Relaxed structures: amorphous SiO2/HfO2 with an oxide layer of 75% B and 25% Sc

Each slab has the added oxide between SiO2 below and HfO2 above. Learned potentials melted, quenched and relaxed it. DFT then relaxed only its middle, for up to 12 steps.

A slab (B6Hf24O108Sc2Si24), relaxed in r2SCAN:
164
Lattice="10.5 0 0 0 10.5 0 0 0 29" pbc="T T F"
O 7.79 6.24 5.462
O 4.939 6.402 5.514
O 10.41 6.859 5.452
O 6.233 4.165 5.687
O 9.533 4.225 5.793
O 2.525 7.428 5.837
O 0.733 9.463 5.824
O 2.498 0.951 6.002
Si 6.339 5.727 6.018
Si 9.263 5.832 6.045
O 10.414 1.648 6.109
O 7.831 2.153 6.084
O 5.089 1.95 6.246
Si 0.988 7.881 6.173
Si 1.001 0.464 6.45
Si 9.294 2.764 6.518
Si 6.422 2.822 6.555
Si 3.802 6.824 6.629
Si 3.625 1.691 6.914
O 2.949 3.075 7.401
O 6.349 5.993 7.624
O 4.55 7.909 7.594
O 3.467 5.588 7.663
O 9.305 6.053 7.669
O 0.857 7.606 7.775
O 1.061 4.887 8.012
O 0.977 0.293 8.056
O 3.947 0.714 8.147
O 9.174 3.035 8.142
O 6.599 3.22 8.142
O 7.126 8.416 8.099
Si 2.572 4.368 8.275
Si 5.906 7.375 8.329
Si 0.24 6.236 8.405
O 9.079 9.995 8.788
O 6.504 0.295 8.892
Si 7.905 3.385 9.119
Si 7.565 9.588 9.118
Si 0.018 0.017 9.291
Si 4.999 0.618 9.406
O 2.668 4.116 9.85
O 8.04 4.804 9.911
O 5.657 7.15 9.892
O 0.172 6.484 9.979
O 10.291 1.353 10.174
O 4.892 2.059 10.208
O 0.925 9.549 10.248
O 7.747 2.323 10.373
O 7.476 8.956 10.622
O 4.698 10.027 10.572
O 2.533 1.148 10.784
Si 6.465 7.773 11.149
Si 1.863 10.271 11.346
Si 3.822 1.968 11.41
Si 2.164 4.123 11.39
Si 8.084 5.195 11.507
Si 0.32 6.35 11.592
Si 0.053 1.809 11.694
O 0.908 3.154 11.705
O 7.31 6.57 11.804
O 1.748 5.587 11.885
Si 7.71 2.397 12.013
O 9.604 5.361 12.023
O 3.436 3.385 12.097
O 5.421 8.336 12.213
O 2.846 9.31 12.155
Si 4.465 9.697 12.256
O 0.744 0.446 12.423
O 7.425 3.974 12.359
O 0.237 7.732 12.361
O 9.217 2.025 12.519
O 4.267 0.988 12.619
O 6.771 1.422 12.848
Sc 10.421 9.216 13.528
O 4.772 9.745 13.951
Sc 5.515 1.199 14.316
O 8.665 9.183 14.281
O 5.801 3.295 14.81
O 7.827 7.066 14.981
B 7.841 8.459 15.031
O 1.135 9.18 15.003
B 7.052 3.647 15.204
O 8.075 2.734 15.283
O 2.838 4.786 15.612
O 4.838 6.779 15.593
Hf 4.861 8.684 15.641
O 7.088 4.949 15.72
O 6.863 9.077 15.795
B 7.796 6.147 15.96
Hf 4.746 4.806 16.105
B 9.073 2.579 16.241
O 0.81 5.987 16.203
B 1.691 9.261 16.185
O 5.22 0.369 16.333
O 9.896 1.515 16.301
B 1.753 4.996 16.349
O 3.046 9.391 16.394
O 4.553 3.055 17.091
O 9.109 3.591 17.232
O 8.427 6.33 17.152
O 0.972 9.3 17.386
O 1.389 4.174 17.453
O 8.574 9.286 17.59
Hf 10.138 5.413 17.71
O 5.131 8.727 17.836
Hf 6.713 10.268 17.757
Hf 9.983 0.211 17.908
Hf 3.713 0.227 17.958
O 8.013 1.262 18.14
O 2.204 1.438 18.069
O 5.031 5.381 18.055
O 5.253 1.147 18.818
Hf 5.011 3.274 18.938
O 10.331 6.947 18.966
Hf 1.483 2.956 19.072
O 2.958 6.913 19.062
Hf 4.995 7.144 19.095
O 10.314 1.686 19.247
Hf 8.602 2.862 19.161
Hf 8.447 7.974 19.169
Hf 1.526 8.2 19.164
O 6.921 6.801 19.432
O 6.87 3.83 19.526
O 10.21 4.235 19.517
O 3.039 9.612 19.517
O 3.215 3.856 19.631
O 6.991 9.476 19.597
O 10.231 9.454 19.625
O 1.513 2.942 21.229
O 5.011 2.941 21.229
O 8.512 2.941 21.231
O 1.51 8.191 21.231
O 5.012 8.191 21.233
O 8.512 8.191 21.233
O 1.513 0.216 21.425
O 5.014 0.216 21.425
O 8.511 0.215 21.43
O 1.515 5.467 21.423
O 5.011 5.466 21.426
O 8.513 5.464 21.429
Hf 3.263 4.352 21.714
Hf 6.761 4.353 21.714
Hf 10.264 4.353 21.714
Hf 3.262 9.603 21.714
Hf 6.762 9.602 21.719
Hf 10.262 9.602 21.717
Hf 1.514 1.689 22.812
Hf 5.013 1.687 22.813
Hf 8.512 1.687 22.814
Hf 1.514 6.936 22.813
Hf 5.012 6.937 22.815
Hf 8.513 6.937 22.815
O 3.264 0.54 23.239
O 6.761 0.54 23.244
O 10.263 0.539 23.24
O 3.262 2.98 23.186
O 6.758 2.979 23.185
O 10.263 2.979 23.184
O 3.263 5.789 23.242
O 6.761 5.79 23.239
O 10.265 5.787 23.238
O 3.259 8.23 23.184
O 6.762 8.229 23.19
O 10.262 8.227 23.187

A slab (B6Hf24O108Sc2Si24), relaxed in r2SCAN:
164
Lattice="10.5 0 0 0 10.5 0 0 0 29" pbc="T T F"
O 8.519 3.264 5.529
O 7.074 5.351 5.458
O 4.987 6.878 5.618
O 9.658 9.838 5.649
O 0.181 1.954 5.797
O 0.359 4.674 5.809
O 10.15 7.222 5.82
O 5.812 2.971 5.896
O 3.707 4.437 5.932
O 2.232 6.563 5.888
O 7.643 7.976 5.898
Si 7.146 3.866 6.126
Si 6.57 6.749 6.108
Si 9.993 3.36 6.22
Si 3.713 6.039 6.28
Si 9.18 8.419 6.325
Si 0.029 0.477 6.449
Si 0.732 6.16 6.389
O 3.584 1.677 6.541
Si 4.358 3.107 6.63
O 1.559 10.446 6.657
Si 2.772 0.63 7.499
O 6.54 6.491 7.696
O 9.819 3.483 7.832
O 7.267 3.893 7.751
O 9.779 0.637 7.893
O 3.912 6.239 7.884
O 9.44 8.628 7.944
O 0.684 6.24 8.019
O 3.672 9.899 8.101
O 4.418 3.445 8.2
O 2.139 1.494 8.727
Si 8.556 4.02 8.706
Si 5.299 6.483 8.708
O 8.817 5.601 9.029
Si 9.726 9.904 8.97
O 5.257 8.011 9.29
Si 10.259 6.258 9.386
Si 4.431 9.396 9.432
O 0.688 9.973 9.719
O 5.322 0.164 9.838
Si 4.619 3.83 9.757
O 5.432 5.256 9.772
O 8.678 0.181 9.952
Si 1.315 0.98 10.039
O 8.315 3.009 9.972
O 0.136 2.056 10.146
O 0.742 5.345 10.293
O 9.726 7.535 10.358
Si 9.121 1.702 10.533
O 3.135 4.011 10.457
O 5.394 2.666 10.58
O 3.384 9.151 10.649
O 3.138 6.564 10.729
Si 2.22 5.234 10.956
Si 5.512 1.13 11.118
O 2.054 1.036 11.463
Si 3.108 7.915 11.628
O 6.874 0.626 11.757
Si 9.02 7.729 11.852
O 9.156 1.457 12.137
O 7.55 7.052 12.051
O 1.568 7.984 12.197
O 4.469 0.88 12.315
O 8.889 9.283 12.31
O 1.773 5.306 12.537
Si 8.175 0.252 12.637
Si 2.95 1.079 12.8
O 9.938 6.814 12.874
Si 1.033 6.668 13.001
O 3.947 7.909 13.011
B 6.917 6.89 13.27
O 6.116 5.81 13.42
O 2.907 2.466 13.625
O 4.484 4.202 13.752
O 2.555 10.376 13.817
O 7.783 0.384 14.168
B 5.375 5.096 14.316
O 7.083 7.838 14.271
B 3.822 3.161 14.358
O 1.505 6.913 14.548
Hf 3.021 8.693 14.607
B 7.971 8.007 15.278
O 9.519 2.168 15.454
O 8.926 7.032 15.516
O 4.128 2.834 15.671
O 5.496 5.184 15.675
O 4.544 8.956 15.781
Sc 8.113 0.909 15.96
O 1.031 3.467 15.961
Hf 0.234 7.172 16.136
O 8.025 9.092 16.122
B 10.343 2.83 16.236
O 1.634 8.685 16.263
O 6.972 2.599 17.007
Hf 5.051 3.838 17.062
O 0.359 5.766 17.519
O 9.546 0.325 17.599
Hf 4.961 9.267 17.636
O 6.656 0.038 17.71
O 10.044 2.961 17.663
Hf 1.405 3.986 17.846
O 3.308 4.794 17.8
O 3.239 10.446 17.845
O 10.223 8.237 17.879
B 7.485 3.354 18.049
O 6.901 4.614 18.086
O 6.43 7.902 18.192
Hf 8.306 9.172 18.186
O 3.572 7.906 18.309
Hf 1.758 9.093 18.267
O 4.877 2.43 18.784
O 1.561 2.381 19.028
Hf 10.066 1.441 19.125
O 8.046 2.659 19.128
Sc 3.235 1.277 19.331
Hf 6.479 1.26 19.304
Hf 3.147 6.254 19.335
Hf 6.919 6.286 19.341
Hf 10.215 6.624 19.368
O 1.507 7.616 19.628
O 8.486 7.718 19.579
O 1.201 10.467 19.663
O 8.369 0.062 19.788
O 1.409 5.107 19.752
O 8.647 5.278 19.816
O 5.003 5.59 19.794
O 4.987 10.422 19.794
O 3.197 1.176 21.43
O 6.702 1.173 21.429
O 10.2 1.176 21.433
O 3.197 6.427 21.431
O 6.702 6.423 21.426
O 10.203 6.424 21.427
O 3.201 3.897 21.626
O 6.701 3.896 21.619
O 10.201 3.896 21.628
O 3.2 9.149 21.628
O 6.702 9.145 21.622
O 10.2 9.147 21.623
Hf 1.451 5.013 21.915
Hf 4.951 5.011 21.91
Hf 8.451 5.011 21.909
Hf 1.449 10.263 21.915
Hf 4.951 10.261 21.912
Hf 8.451 10.263 21.913
Hf 3.2 2.425 23.015
Hf 6.7 2.425 23.012
Hf 10.2 2.425 23.019
Hf 3.199 7.675 23.016
Hf 6.701 7.673 23.012
Hf 10.2 7.674 23.012
O 1.45 1.13 23.39
O 4.95 1.129 23.384
O 8.451 1.13 23.389
O 1.451 3.573 23.442
O 4.952 3.571 23.438
O 8.447 3.573 23.439
O 1.448 6.38 23.389
O 4.952 6.378 23.385
O 8.452 6.379 23.382
O 1.447 8.823 23.44
O 4.951 8.82 23.439
O 8.449 8.821 23.44

A slab (B6Hf24O108Sc2Si24), relaxed in r2SCAN:
164
Lattice="10.5 0 0 0 10.5 0 0 0 29" pbc="T T F"
O 1.726 0.815 5.455
O 8.563 4.352 5.508
O 8.873 7.211 5.588
O 9.904 9.843 5.576
O 4.494 1.259 5.653
O 7.326 1.817 5.778
O 9.898 2.016 5.813
O 2.766 3.223 5.836
Si 0.227 0.651 6.117
Si 2.967 1.622 6.147
O 5.592 3.574 6.06
O 6.58 5.995 6.117
Si 8.563 2.838 6.194
Si 8.208 5.837 6.164
Si 5.797 2.002 6.321
O 1.761 5.754 6.34
Si 9.53 8.482 6.403
Si 2.728 4.519 6.789
Si 5.654 4.928 6.925
O 0.451 7.987 6.957
O 4.114 5.325 7.051
Si 1.43 6.865 7.492
O 8.553 8.902 7.617
O 0.432 0.506 7.732
O 2.876 1.287 7.741
O 8.64 5.703 7.735
O 8.455 3.114 7.808
O 5.712 1.647 7.892
O 2.737 7.598 8.122
O 2.188 3.916 8.205
O 6.353 4.644 8.371
Si 7.969 4.474 8.582
Si 1.719 0.686 8.716
O 0.811 6.047 8.743
O 6.681 10.021 9.034
Si 8.082 9.222 9.114
Si 6.011 0.962 9.334
Si 1.528 4.751 9.39
O 2.201 9.786 9.395
Si 2.856 8.326 9.552
O 4.451 8.329 9.915
O 1.414 1.636 9.99
O 7.039 1.988 10.034
O 7.962 7.844 9.982
O 9.136 10.166 9.962
O 0.326 4.018 10.105
O 8.318 4.705 10.122
O 2.76 5.046 10.388
O 4.821 0.686 10.45
O 2.155 7.517 10.812
Si 9.552 4.189 11.035
Si 7.635 2.15 11.524
O 9.148 2.708 11.455
Si 2.802 6.179 11.534
Si 4.841 8.055 11.469
Si 1.365 1.536 11.619
Si 7.864 7.855 11.611
Si 9.271 10.328 11.59
Si 4.234 0.332 11.941
O 4.332 6.588 11.901
O 6.352 8.361 11.895
O 0.184 0.477 12.011
O 2.774 0.941 12.111
O 7.972 0.663 12.156
O 9.012 8.846 12.197
O 9.893 5.086 12.333
O 4.003 9.197 12.292
O 1.286 2.979 12.366
O 8.052 6.487 12.402
O 6.7 2.935 12.517
O 2.068 5.552 12.818
B 9.207 6.061 13.015
O 5.153 0.593 13.217
Si 1.656 4.125 13.475
Sc 6.551 1.843 14.138
O 9.67 6.546 14.175
O 2.958 3.478 14.34
Sc 4.819 9.337 14.549
B 4.281 3.834 14.723
O 0.649 4.199 14.709
O 4.571 5.153 14.656
O 5.289 7.433 14.75
B 5.592 6.104 14.894
O 0.184 8.572 14.973
O 5.03 2.772 15.148
B 9.764 7.597 15.084
O 6.815 5.633 15.28
O 7.847 2.582 15.396
O 6.145 0.174 15.537
O 0.557 1.355 15.575
O 8.414 10.223 15.599
O 3.702 10.04 15.973
Hf 1.469 2.961 16.078
O 8.913 7.529 16.172
Hf 10.383 10.143 16.184
B 7.254 10.151 16.259
B 7.52 2.771 16.658
Hf 4.638 1.193 16.784
Hf 8.127 5.673 16.755
O 3.205 2.53 17.158
O 8.25 3.72 17.424
O 6.567 2.145 17.453
O 6.945 9.589 17.492
O 1.935 7.186 17.672
O 1.368 10.111 17.719
O 0.99 3.625 17.795
O 6.869 6.572 17.876
O 9.392 10.02 17.912
Hf 2.916 8.79 18.147
O 9.529 6.31 18.275
Hf 8.537 8.203 18.374
O 4.343 0.227 18.473
O 4.232 4.699 19.024
O 4.697 8.082 18.985
Hf 2.49 3.35 19.079
Hf 7.861 2.792 19.305
Hf 0.763 6.75 19.269
Hf 0.226 0.091 19.419
O 9.488 1.709 19.39
Hf 5.531 6.083 19.389
Hf 5.899 9.886 19.389
O 10.031 8.445 19.629
O 1.838 1.48 19.793
O 6.868 1.165 19.857
O 7.078 4.718 19.852
O 1.697 5.004 19.872
O 7.201 8.393 19.863
O 2.013 8.453 19.865
O 0.523 3.094 21.49
O 5.772 3.094 21.496
O 0.521 6.595 21.492
O 5.77 6.596 21.497
O 0.52 10.094 21.491
O 5.769 10.095 21.497
O 3.051 3.095 21.69
O 8.3 3.095 21.694
O 3.049 6.594 21.691
O 8.298 6.598 21.694
O 3.048 10.095 21.691
O 8.297 10.096 21.694
Hf 1.937 1.345 21.974
Hf 7.186 1.346 21.982
Hf 1.938 4.843 21.975
Hf 7.188 4.846 21.98
Hf 1.936 8.344 21.975
Hf 7.184 8.346 21.984
Hf 4.523 3.094 23.081
Hf 9.775 3.095 23.078
Hf 4.521 6.593 23.081
Hf 9.774 6.595 23.078
Hf 4.52 10.094 23.081
Hf 9.773 10.095 23.078
O 0.568 1.346 23.446
O 0.569 4.843 23.446
O 0.569 8.345 23.449
O 3.376 1.345 23.504
O 5.817 1.344 23.453
O 8.628 1.346 23.507
O 3.377 4.845 23.505
O 5.818 4.844 23.451
O 8.63 4.847 23.506
O 3.376 8.345 23.503
O 5.816 8.345 23.456
O 8.629 8.347 23.507

A slab (B6Hf24O108Sc2Si24), relaxed in r2SCAN:
164
Lattice="10.5 0 0 0 10.5 0 0 0 29" pbc="T T F"
O 9.453 1.031 5.429
O 2.692 1.472 5.441
O 0.976 9.902 5.421
O 9.105 8.671 5.627
O 3.424 9.337 5.614
O 3.265 4.152 5.663
O 4.354 6.725 5.687
O 8.498 3.562 5.81
Si 9.963 10.041 5.94
Si 2.359 10.477 6.036
O 0.69 3.065 6.059
O 5.934 4.643 6.098
Si 9.647 2.476 6.223
Si 2.338 2.895 6.191
O 8.193 6.123 6.154
Si 4.397 5.188 6.302
Si 4.208 8.184 6.434
Si 7.524 4.675 6.538
O 5.645 8.907 6.712
Si 8.807 7.499 6.76
O 10.143 7.243 7.624
O 9.979 10.101 7.562
O 2.252 0.192 7.668
O 2.799 2.696 7.748
O 9.347 2.107 7.787
O 3.351 7.867 7.787
O 7.481 0.161 7.914
O 3.961 5.355 7.87
O 7.769 8.031 7.867
Si 6.704 9.219 7.897
O 7.533 4.379 8.125
Si 9.003 0.622 8.344
Si 2.952 1.328 8.612
Si 3.072 6.487 8.622
O 1.5 6.109 8.755
O 4.458 0.77 8.876
Si 0.223 7.058 9.098
O 5.963 9.18 9.338
Si 7.293 4.158 9.736
O 0.445 8.522 9.77
O 9.357 0.337 9.876
O 2.074 1.565 9.931
Si 4.947 10.216 10.032
O 6.221 2.992 10.096
O 10.018 6.01 10.145
O 3.572 6.712 10.155
O 6.734 5.544 10.373
O 8.598 3.608 10.566
O 1.528 4.107 10.612
O 3.815 9.284 10.729
Si 10.124 9.634 10.682
Si 2.302 2.743 11.027
O 3.885 2.976 11.057
O 5.511 0.703 11.168
Si 0.52 5.233 11.192
Si 5.343 2.313 11.281
Si 3.97 7.775 11.302
O 9.045 8.807 11.506
O 0.667 10.366 11.685
O 5.477 7.468 11.773
Si 6.472 6.184 11.851
O 1.303 6.45 11.888
Si 9.064 3.398 12.12
O 9.68 1.936 12.393
O 1.773 2.181 12.43
O 10.171 4.558 12.379
O 7.823 6.553 12.571
Si 0.57 1.128 12.712
O 3.073 7.706 12.707
O 5.698 2.54 12.842
O 5.708 5.112 12.831
B 1.725 7.368 12.793
Sc 9.259 7.712 13.03
O 7.938 3.692 13.219
Si 6.366 3.817 13.555
O 0.814 7.899 13.651
O 0.698 0.626 14.213
O 9.213 9.284 14.353
O 6.91 9.011 14.73
B 8.037 9.826 14.744
O 2.649 9.334 15
O 7.935 0.62 15.188
O 6.237 3.876 15.168
O 8.173 7.024 15.213
B 6.989 7.719 15.213
Hf 0.706 9.426 15.235
Hf 3.833 7.886 15.364
O 2.753 6.278 15.533
O 5.843 7.177 15.704
B 8.944 1.159 15.948
O 1.429 4.359 16.045
B 9.194 6.442 15.973
O 8.923 2.502 16.269
O 9.079 5.104 16.252
O 10.255 7.221 16.292
B 2.038 5.499 16.387
O 9.914 0.328 16.452
Hf 7.383 3.941 16.726
Sc 10.481 3.672 17.116
O 4.044 8.22 17.212
O 1.182 9.195 17.314
O 6.807 5.594 17.82
O 1.897 5.906 17.755
O 6.859 9.026 17.916
O 0.937 2.123 17.986
O 6.636 2.522 18.028
Hf 5.667 7.412 17.964
Hf 0.489 7.474 18.309
Hf 0.279 0.145 18.354
O 8.912 3.847 18.653
O 3.761 1.206 18.932
O 9.522 6.32 18.903
O 8.935 0.728 19.003
O 9.744 8.943 19.066
O 4.506 6.541 19.291
Hf 5.199 2.302 19.446
Hf 2.201 2.319 19.549
O 3.844 3.763 19.458
Hf 7.848 9.438 19.507
Hf 8.105 2.35 19.624
Hf 2.832 5.663 19.642
Hf 7.887 5.657 19.581
O 1.539 7.255 19.998
O 6.99 7.486 19.963
O 1.22 0.615 20.085
O 6.615 0.732 20.083
O 1.371 4.088 20.101
O 6.723 3.898 20.169
O 2.684 2.262 21.724
O 7.934 2.262 21.726
O 2.683 5.756 21.722
O 7.933 5.758 21.727
O 2.682 9.261 21.72
O 7.931 9.259 21.725
O 0.156 2.265 21.92
O 5.406 2.257 21.914
O 0.154 5.76 21.918
O 5.405 5.754 21.919
O 0.154 9.261 21.92
O 5.404 9.256 21.916
Hf 1.27 0.512 22.206
Hf 6.521 0.507 22.207
Hf 1.273 4.013 22.208
Hf 6.523 4.006 22.207
Hf 1.268 7.51 22.204
Hf 6.519 7.506 22.208
Hf 3.938 2.256 23.308
Hf 9.186 2.261 23.311
Hf 3.935 5.754 23.308
Hf 9.186 5.758 23.311
Hf 3.932 9.255 23.305
Hf 9.183 9.259 23.31
O 2.64 0.507 23.679
O 5.082 0.506 23.729
O 7.889 0.51 23.682
O 10.331 0.511 23.732
O 2.642 4.01 23.683
O 5.085 4.003 23.733
O 7.892 4.01 23.684
O 10.335 4.012 23.737
O 2.638 7.511 23.675
O 5.079 7.504 23.731
O 7.888 7.513 23.682
O 10.331 7.508 23.733

A slab (B6Hf24O108Sc2Si24), relaxed in r2SCAN:
164
Lattice="10.5 0 0 0 10.5 0 0 0 29" pbc="T T F"
O 9.097 1.572 5.313
O 8.231 4.339 5.402
O 7.171 6.848 5.403
O 8.261 9.441 5.459
O 0.413 10.182 5.702
Si 9.341 0.075 5.964
Si 8.939 3.014 6.105
O 5.529 4.785 6.074
Si 7.1 5.345 6.083
Si 7.196 8.347 6.091
O 5.653 8.899 6.109
O 3.192 10.084 6.054
O 5.599 0.946 6.287
O 2.897 3.779 6.526
O 10.487 3.394 6.616
Si 4.717 10.113 6.674
Si 1.708 10.411 6.686
O 1.726 1.472 7.125
O 7.702 2.66 7.129
Si 4.393 4.19 7.132
Si 1.526 3.075 7.19
Si 6.295 1.896 7.426
O 9.164 0.213 7.582
O 7.541 5.536 7.643
O 7.702 8.119 7.62
O 5.116 2.912 7.828
O 1.435 9.415 7.942
O 4.487 10.1 8.283
O 4.138 5.215 8.365
O 6.744 0.899 8.617
Si 7.386 6.855 8.587
O 1.603 3.578 8.723
Si 8.28 0.438 8.902
O 5.848 6.997 9.086
O 2.218 7.269 9.251
Si 1.723 8.799 9.364
Si 4.994 5.728 9.646
O 9.152 1.513 9.723
O 8.435 6.751 9.787
Si 4.291 10.243 9.88
O 8.026 9.751 9.997
O 0.368 8.873 10.245
O 2.892 9.523 10.19
Si 1.253 3.842 10.275
O 6.041 4.629 10.254
O 3.991 1.233 10.439
O 10.237 3.55 10.705
O 1.44 5.354 10.707
Si 2.438 6.583 10.717
O 5.486 9.582 10.713
O 3.995 6.169 10.84
Si 9.26 2.339 11.093
O 2.297 3.034 11.169
Si 7.006 9.541 11.26
O 7.792 2.933 11.446
Si 8.357 6.888 11.403
Si 6.913 4.279 11.583
Si 3.071 1.739 11.678
O 7.302 8.039 11.803
Si 0.436 8.273 11.76
O 1.901 7.569 11.897
O 7.88 5.484 12.008
O 9.815 7.152 11.999
O 1.95 0.742 12.297
O 9.895 1.499 12.333
O 7.19 0.079 12.481
O 5.914 4.07 12.818
O 0.099 9.466 12.761
O 4.079 2.135 12.852
Si 0.513 0.507 13.006
B 5.486 4.502 14.007
Hf 7.106 0.673 14.372
O 5.603 5.832 14.438
Si 4.206 2.188 14.453
O 3.26 6.653 14.511
O 0.445 0.645 14.617
O 5.237 1.023 14.866
O 8.09 2.294 14.943
O 4.91 3.634 14.872
O 2.752 2.286 15.127
B 4.44 6.524 15.055
O 1.502 9.102 15.339
O 7.67 9.737 15.472
B 8.588 3.349 15.609
O 1.061 5.378 15.567
B 0.6 10.094 15.552
O 7.988 4.564 15.733
O 8.457 7.046 15.824
Sc 1.986 7.331 15.959
Hf 1.702 3.549 16.239
O 9.848 3.292 16.296
O 4.817 6.956 16.29
Hf 6.704 6.152 16.357
Sc 9.829 5.68 16.559
O 10.251 10.092 16.641
Hf 8.715 8.82 16.884
O 3.299 4.145 17.174
O 0.088 7.485 17.192
O 6.953 7.674 17.657
O 5.699 1.713 17.827
O 1.216 2.007 17.765
O 6.191 4.79 17.87
O 0.888 4.653 18.008
O 2.464 7.807 18.061
Hf 4.773 3.368 18.239
Hf 10.038 3.156 18.394
O 8.938 4.984 18.43
O 7.758 10.168 18.414
B 3.572 7.374 18.744
Hf 0.591 8.155 19.071
O 4.576 8.308 19.053
O 3.536 0.028 19.177
O 3.637 6.11 19.246
O 9.09 8.191 19.153
Hf 6.922 1.216 19.271
O 8.348 2.603 19.257
B 4.498 9.642 19.363
Hf 1.989 1.265 19.507
Hf 7.134 8.318 19.48
O 3.251 3.021 19.57
Hf 7.341 4.704 19.56
Hf 2.133 4.816 19.56
O 0.825 10.085 19.891
O 5.959 3.169 20.008
O 5.735 10.021 19.996
O 0.687 2.995 20.075
O 0.857 6.449 20.051
O 6.524 6.465 20.067
O 2 1.264 21.678
O 7.252 1.271 21.684
O 2.002 4.768 21.679
O 7.252 4.762 21.684
O 2.002 8.266 21.683
O 7.251 8.266 21.683
O 4.724 1.267 21.873
O 9.973 1.265 21.873
O 4.724 4.765 21.877
O 9.974 4.767 21.875
O 4.725 8.265 21.878
O 9.973 8.266 21.877
Hf 0.588 3.016 22.16
Hf 5.842 3.016 22.17
Hf 0.59 6.517 22.165
Hf 5.838 6.515 22.167
Hf 0.589 10.016 22.163
Hf 5.839 10.017 22.165
Hf 3.252 1.264 23.263
Hf 8.505 1.265 23.268
Hf 3.252 4.764 23.266
Hf 8.504 4.765 23.268
Hf 3.253 8.264 23.267
Hf 8.503 8.265 23.267
O 1.958 3.017 23.633
O 7.209 3.019 23.647
O 1.958 6.516 23.64
O 7.209 6.517 23.64
O 1.958 10.02 23.638
O 7.209 10.019 23.638
O 4.4 3.013 23.692
O 9.652 3.015 23.688
O 4.4 6.514 23.691
O 9.651 6.516 23.691
O 4.399 10.015 23.689
O 9.651 10.016 23.691

A slab (B6Hf24O108Sc2Si24), relaxed in r2SCAN:
164
Lattice="10.5 0 0 0 10.5 0 0 0 29" pbc="T T F"
O 8.393 4.509 5.272
O 8.244 7.063 5.262
O 7.973 9.884 5.346
O 0.347 5.81 5.483
O 7.394 2.097 5.614
O 5.726 4.216 5.747
O 3.001 4.612 5.776
Si 9.213 5.822 5.798
O 9.852 1.128 5.95
Si 8.248 0.815 6.123
Si 7.237 3.66 6.051
Si 8.273 8.459 6.103
O 0.649 3.451 6.194
Si 1.443 4.853 6.286
O 4.195 2.248 6.383
Si 4.308 3.884 6.47
O 9.821 8.393 6.54
Si 0.405 1.994 6.83
O 1.873 1.411 7.081
O 9.158 5.789 7.425
O 1.326 9.439 7.35
Si 3.43 1.327 7.471
O 7.431 8.527 7.519
O 3.8 10.243 7.575
O 7.784 0.582 7.676
O 7.485 3.846 7.663
O 1.698 5.361 7.817
Si 0.031 8.687 7.943
O 4.382 4.26 8.074
O 3.086 7.684 8.137
O 10.147 2.132 8.226
Si 2.68 9.255 8.198
Si 8.338 4.94 8.521
Si 7.905 9.722 8.557
Si 1.965 6.646 8.756
O 0.535 7.417 8.813
O 3.798 1.893 8.943
O 9.495 9.501 8.887
Si 4.203 3.376 9.424
O 7.469 6.006 9.428
O 9.247 4.096 9.587
O 2.463 9.705 9.729
O 6.834 9.856 9.694
Si 9.811 2.572 9.759
O 5.579 3.563 10.225
O 2.44 6.41 10.28
O 2.974 3.571 10.452
O 8.737 1.661 10.604
O 0.652 2.46 10.647
Si 7.394 6.514 10.984
Si 6.315 9.518 11.168
Si 3.119 9.915 11.194
O 4.74 9.862 11.245
Si 2.099 2.488 11.342
O 6.594 7.912 11.327
O 8.915 6.71 11.457
O 2.645 0.942 11.606
Si 5.985 3.889 11.764
O 6.669 5.353 11.843
Si 2.196 6.971 11.798
Si 7.967 1.482 12.045
B 9.914 7.417 12.016
O 2.62 8.555 11.997
O 7.174 0.039 12.109
O 0.628 6.827 12.123
O 6.955 2.713 12.225
O 9.748 8.723 12.467
O 4.673 3.866 12.682
O 2.091 3.29 12.751
O 2.954 5.917 12.774
Si 3.23 4.368 13.219
O 8.947 1.605 13.339
B 9.974 8.972 13.781
O 5.019 8.14 13.932
B 6.18 7.678 14.121
O 10.404 10.231 14.259
O 7.328 7.297 14.478
Si 9.25 0.838 14.733
O 9.89 8.039 14.749
O 3.34 4.226 14.812
O 5.666 0.971 15.036
O 7.9 10.459 15.129
B 6.488 -0.001 15.39
O 6.176 3.746 15.522
Sc 4.598 2.553 15.701
O 2.27 7.407 15.686
O 2.829 9.932 15.946
O 2.519 1.881 16.027
O 4.585 6.382 16.026
Hf 4.214 8.384 15.958
Sc 0.909 8.886 16.008
O 9.738 1.637 16.063
O 6.154 9.329 16.063
Hf 2.658 5.535 16.302
Hf 8.248 8.125 16.302
O 1.014 4.377 16.424
B 2.869 0.672 16.721
Hf 5.963 5.075 16.844
O 9.654 9.64 16.848
O 9.713 7.07 17.128
Hf 0.955 2.627 17.171
O 4.244 4.069 17.333
O 6.894 6.896 17.276
O 4.15 0.91 17.403
O 1.665 0.524 17.73
O 4.439 8.307 17.943
Hf 8.932 0.562 18.048
O 1.372 8.674 18.046
O 7.019 0.946 18.335
O 2.641 5.932 18.283
O 7.085 4.4 18.386
O 9.702 2.493 18.528
O 8.016 8.779 18.464
B 1.883 9.91 18.526
O 1.916 3.204 18.846
Hf 9.991 7.866 18.895
Hf 6.25 7.865 19.042
Hf 5.205 0.811 19.081
Hf 3.476 4.243 19.246
Hf 8.775 4.224 19.188
Hf 3.033 7.683 19.409
O 2.774 9.808 19.507
O 10.072 10.114 19.459
O 9.578 5.943 19.627
O 4.796 2.674 19.72
O 4.706 6.387 19.729
O 1.182 7.221 20.072
O 5.503 9.52 20.068
O 6.897 7.106 20.801
O 9.228 8.083 21.002
O 8.652 3.843 21.131
O 3.531 4.444 21.352
Hf 9.956 9.974 21.427
O 3.549 1.064 21.512
O 6.162 1.062 21.461
O 8.869 1.167 21.49
O 6.059 4.509 21.471
O 3.599 7.914 21.477
O 0.777 4.537 21.695
Hf 0.108 6.533 21.678
Hf 5.039 2.79 21.848
Hf 5.145 6.324 21.878
O 0.849 0.878 22.02
Hf 10.207 2.735 21.955
O 0.871 8.481 22.225
Hf 4.946 10.003 22.191
Hf 7.72 7.745 22.549
O 5.744 8.272 22.68
Hf 7.631 4.437 22.873
O 9.024 6.17 22.886
Hf 7.499 1.124 23.026
Hf 2.325 4.54 22.997
O 8.459 9.645 22.988
Hf 2.565 7.886 23.135
Hf 2.424 1.26 23.159
O 3.672 2.861 23.388
O 6.393 2.876 23.356
O 6.594 6.111 23.375
O 3.75 6.152 23.397
O 1.296 6.295 23.439
O 8.868 2.794 23.508
O 1.194 2.869 23.56
O 3.126 9.841 23.583
O 5.883 0.181 23.766
